Relaxed structures: Fm-3m Au(111) on R-3m RbLuO2(10-14)

14 cells of Au(111) on 4 of RbLuO2(10-14), with [2-31] along [20-2-1]; the film is strained by +1.1% and −2.2% in the plane and +0.8% along its normal. The learned potential PET-MAD placed the film on the substrate, for up to three pairs of terminations. DFT then relaxed up to 6 Å on each side of the interface, with the rest of the substrate held and the rest of the film rigid, and the same atoms of each slab alone.

The interface (Au70Lu32O64Rb32), relaxed in r2SCAN+rVV10:
198
Lattice="0 7.5262 0 -13.4658 0 0 0 0 44.8" pbc="T T F"
Rb -11.777 4.44 6.973
Rb -8.411 4.44 6.973
Rb -5.045 4.44 6.973
Rb -1.678 4.44 6.973
O -10.101 6.816 7.306
O -6.734 6.816 7.306
O -3.368 6.816 7.306
O -0.002 6.816 7.306
Lu -11.784 0.636 7.597
Lu -8.418 0.636 7.597
Lu -5.051 0.636 7.597
Lu -1.685 0.636 7.597
O -10.099 2.181 7.695
O -6.732 2.181 7.695
O -3.366 2.181 7.695
O 0.001 2.181 7.695
O -11.783 0.789 9.723
O -8.416 0.789 9.723
O -5.05 0.789 9.723
O -1.683 0.789 9.723
Lu -10.1 2.297 9.918
Lu -6.733 2.297 9.918
Lu -3.367 2.297 9.918
Lu -0.001 2.297 9.918
Rb -13.464 5.937 9.908
Rb -10.097 5.937 9.908
Rb -6.731 5.937 9.908
Rb -3.365 5.937 9.908
O -11.782 3.724 10.198
O -8.416 3.724 10.198
O -5.049 3.724 10.198
O -1.683 3.724 10.198
O -10.099 2.307 12.196
O -6.733 2.307 12.196
O -3.366 2.307 12.196
O 0 2.307 12.196
Lu -11.783 3.76 12.454
Lu -8.416 3.76 12.454
Lu -5.05 3.76 12.454
Lu -1.683 3.76 12.454
Rb -11.783 7.523 12.454
Rb -8.416 7.523 12.454
Rb -5.05 7.523 12.454
Rb -1.683 7.523 12.454
O -10.099 5.214 12.712
O -6.733 5.214 12.712
O -3.366 5.214 12.712
O 0 5.214 12.712
O -11.783 3.813 14.692
O -8.416 3.813 14.692
O -5.05 3.813 14.692
O -1.683 3.813 14.692
Rb -10.099 1.503 14.95
Rb -6.733 1.503 14.95
Rb -3.366 1.503 14.95
Rb 0 1.503 14.95
Lu -10.099 5.266 14.95
Lu -6.733 5.266 14.95
Lu -3.366 5.266 14.95
Lu 0 5.266 14.95
O -11.783 6.719 15.209
O -8.416 6.719 15.209
O -5.05 6.719 15.209
O -1.683 6.719 15.209
O -10.099 5.318 17.189
O -6.733 5.318 17.189
O -3.366 5.318 17.189
O 0 5.318 17.189
Rb -11.783 3.009 17.447
Rb -8.416 3.009 17.447
Rb -5.05 3.009 17.447
Rb -1.683 3.009 17.447
Lu -11.783 6.772 17.447
Lu -8.416 6.772 17.447
Lu -5.05 6.772 17.447
Lu -1.683 6.772 17.447
O -10.099 0.699 17.705
O -6.733 0.699 17.705
O -3.366 0.699 17.705
O 0 0.699 17.705
O -11.783 6.824 19.685
O -8.416 6.824 19.685
O -5.05 6.824 19.685
O -1.683 6.824 19.685
Lu -10.099 0.751 19.943
Lu -6.733 0.751 19.943
Lu -3.366 0.751 19.943
Lu 0 0.751 19.943
Rb -10.099 4.515 19.943
Rb -6.733 4.515 19.943
Rb -3.366 4.515 19.943
Rb 0 4.515 19.943
O -11.783 2.205 20.201
O -8.416 2.205 20.201
O -5.05 2.205 20.201
O -1.683 2.205 20.201
O -10.104 0.808 22.173
O -6.739 0.806 22.17
O -3.366 0.797 22.171
O 0.001 0.799 22.174
Lu -11.779 2.229 22.432
Lu -8.416 2.232 22.431
Lu -5.059 2.22 22.431
Lu -1.69 2.217 22.431
Rb -5.057 6.049 22.483
Rb -11.776 6.062 22.519
Rb -8.412 6.058 22.466
Rb -1.691 6.052 22.529
O -10.116 3.717 22.717
O -6.733 3.703 22.697
O -3.358 3.7 22.721
O -0.009 3.718 22.741
O -11.781 2.297 24.612
O -8.426 2.314 24.614
O -5.066 2.279 24.615
O -1.685 2.263 24.614
Lu -6.738 3.769 24.846
Lu -10.067 3.742 24.864
Lu -3.404 3.688 24.865
Lu -0.006 3.66 24.879
Rb -13.447 0.045 25.112
Rb -3.38 0.023 25.113
Rb -10.074 0.079 25.109
Rb -6.742 0.053 25.112
O -8.439 5.14 25.058
O -5.029 5.094 25.083
O -11.829 5.108 25.278
O -1.684 5.055 25.298
Au -1.614 4.772 27.586
Au -12.088 5.173 27.575
Au -4.547 4.215 27.835
Au -2.591 2.089 27.916
Au -13.152 2.508 27.899
Au -9.247 5.714 27.897
Au -5.453 1.52 27.999
Au -10.255 2.999 27.965
Au -7.397 3.586 27.976
Au -11.272 0.349 28.115
Au -8.353 0.911 28.072
Au -6.422 6.31 28.108
Au -3.562 6.892 28.172
Au -0.707 7.418 28.16
Au -0.076 4.352 30.055
Au -2.904 3.797 30.247
Au -10.713 4.812 30.262
Au -6.77 0.521 30.418
Au -3.882 1.109 30.416
Au -1.02 1.667 30.407
Au -11.634 2.153 30.407
Au -8.743 2.659 30.413
Au -5.812 3.221 30.376
Au -7.794 5.32 30.401
Au -4.863 5.868 30.436
Au -1.968 6.422 30.441
Au -12.564 6.947 30.426
Au -9.674 7.459 30.411
Au -5.221 0.038 32.748
Au -2.335 0.576 32.748
Au -12.916 1.113 32.748
Au -10.03 1.651 32.748
Au -7.145 2.188 32.748
Au -4.259 2.726 32.748
Au -1.373 3.264 32.748
Au -11.954 3.801 32.748
Au -9.068 4.339 32.748
Au -6.183 4.876 32.748
Au -3.297 5.414 32.748
Au -0.412 5.951 32.748
Au -10.992 6.489 32.748
Au -8.106 7.027 32.748
Au -0.736 0.037 35.14
Au -11.316 0.575 35.14
Au -8.43 1.113 35.14
Au -5.545 1.65 35.14
Au -2.659 2.188 35.14
Au -13.24 2.725 35.14
Au -10.354 3.263 35.14
Au -7.469 3.8 35.14
Au -4.583 4.338 35.14
Au -1.697 4.876 35.14
Au -12.278 5.413 35.14
Au -9.392 5.951 35.14
Au -6.507 6.488 35.14
Au -3.621 7.026 35.14
Au -9.715 0.043 37.591
Au -6.829 0.58 37.591
Au -3.944 1.118 37.591
Au -1.058 1.655 37.591
Au -11.639 2.193 37.591
Au -8.753 2.731 37.591
Au -5.867 3.268 37.591
Au -2.982 3.806 37.591
Au -0.097 4.343 37.591
Au -10.677 4.881 37.591
Au -7.791 5.419 37.591
Au -4.906 5.956 37.591
Au -2.02 6.494 37.591
Au -12.6 7.031 37.591

The strained slab of Fm-3m Au(111) alone (Au70), relaxed in r2SCAN+rVV10:
70
Lattice="0 7.5262 0 -13.4658 0 0 0 0 23.04" pbc="T T F"
Au -11.292 0.386 6.764
Au -8.407 0.924 6.764
Au -5.521 1.462 6.764
Au -2.636 1.999 6.764
Au -13.216 2.537 6.764
Au -10.33 3.075 6.764
Au -7.444 3.612 6.764
Au -4.559 4.15 6.764
Au -1.674 4.687 6.764
Au -12.254 5.225 6.764
Au -9.368 5.762 6.764
Au -6.483 6.3 6.764
Au -3.597 6.838 6.764
Au -0.712 7.375 6.764
Au -6.816 0.428 9.165
Au -3.931 0.966 9.164
Au -1.046 1.503 9.165
Au -11.626 2.041 9.165
Au -8.74 2.578 9.165
Au -5.855 3.116 9.165
Au -2.969 3.653 9.164
Au -0.084 4.191 9.164
Au -10.664 4.729 9.165
Au -7.778 5.266 9.165
Au -4.893 5.804 9.164
Au -2.007 6.341 9.165
Au -12.588 6.879 9.165
Au -9.702 7.417 9.165
Au -2.344 0.455 11.525
Au -12.924 0.992 11.525
Au -10.039 1.53 11.525
Au -7.153 2.067 11.525
Au -4.268 2.605 11.525
Au -1.382 3.142 11.525
Au -11.963 3.68 11.525
Au -9.077 4.218 11.525
Au -6.191 4.755 11.525
Au -3.306 5.293 11.525
Au -0.42 5.83 11.525
Au -11.001 6.368 11.525
Au -8.115 6.906 11.525
Au -5.23 7.443 11.525
Au -11.325 0.454 13.917
Au -8.439 0.992 13.917
Au -5.554 1.529 13.917
Au -2.668 2.067 13.917
Au -13.248 2.604 13.917
Au -10.363 3.142 13.917
Au -7.477 3.679 13.917
Au -4.592 4.217 13.917
Au -1.706 4.755 13.917
Au -12.286 5.292 13.917
Au -9.401 5.83 13.917
Au -6.515 6.367 13.917
Au -3.63 6.905 13.917
Au -0.744 7.442 13.917
Au -6.838 0.459 16.368
Au -3.953 0.997 16.368
Au -1.067 1.534 16.368
Au -11.647 2.072 16.368
Au -8.762 2.61 16.368
Au -5.876 3.147 16.368
Au -2.991 3.685 16.368
Au -0.105 4.222 16.368
Au -10.685 4.76 16.368
Au -7.8 5.297 16.368
Au -4.914 5.835 16.368
Au -2.029 6.373 16.368
Au -12.609 6.91 16.368
Au -9.724 7.448 16.368
